Relaxed point defects in HfNiGa2 (I4mm)

Each is one defect in a periodic cell, named by the atoms that it adds and removes. Nearby atoms may have rearranged, and its site needn't be the most stable one. Unless it was free, the lattice is the bulk crystal's, which may come from another functional.

One interstitial H atom (Ga20HHf10Ni10), relaxed in r2SCAN with the lattice free:
41
Lattice="0 0 -8.0619 -6.1071 -6.1071 -4.031 0 12.2142 8.0619" pbc="T T T"
Ni -6.099 -3.468 -8.713
Hf -3.496 -0.001 -7.525
Ga -6.099 -1.442 -7.391
Ga -6.099 -4.167 -6.182
Ga -1.668 1.675 -6.249
Ga -4.299 -1.741 -5.474
Ga -4.299 1.739 -5.474
Ni -6.099 -0.001 -5.353
Ni -4.117 4.124 -4.759
Ni -2.632 -0.001 -4.682
Hf -6.099 6.106 -4.018
Hf -6.099 -2.604 -3.494
Hf -2.463 2.47 -3.451
Hf -6.099 2.602 -3.494
Hf -2.594 6.106 -3.494
Ga -4.658 -0.001 -3.36
Ga -1.933 -0.001 -2.151
Ga -4.423 4.43 -2.218
H -6.099 6.106 -2.214
Ga -4.423 7.782 -2.218
Ga -4.359 -1.801 -1.443
Ga -4.359 1.799 -1.443
Ga -1.792 4.366 -1.443
Ga -1.792 7.846 -1.443
Ni -6.099 -0.001 -1.322
Ni -1.974 1.981 -0.728
Ni -6.099 3.466 -0.651
Ni -3.459 6.106 -0.651
Ni -1.974 10.231 -0.728
Hf -6.099 6.106 -0.399
Hf -3.628 3.635 0.58
Hf -3.628 8.577 0.58
Ga -6.099 1.44 0.671
Ga -1.433 6.106 0.671
Ga -1.668 10.537 1.813
Ga -6.099 4.165 1.88
Ga -4.158 6.106 1.88
Ga -1.732 4.306 2.588
Ga -1.732 7.906 2.588
Ni -4.117 8.088 3.303
Hf -2.463 9.742 4.611
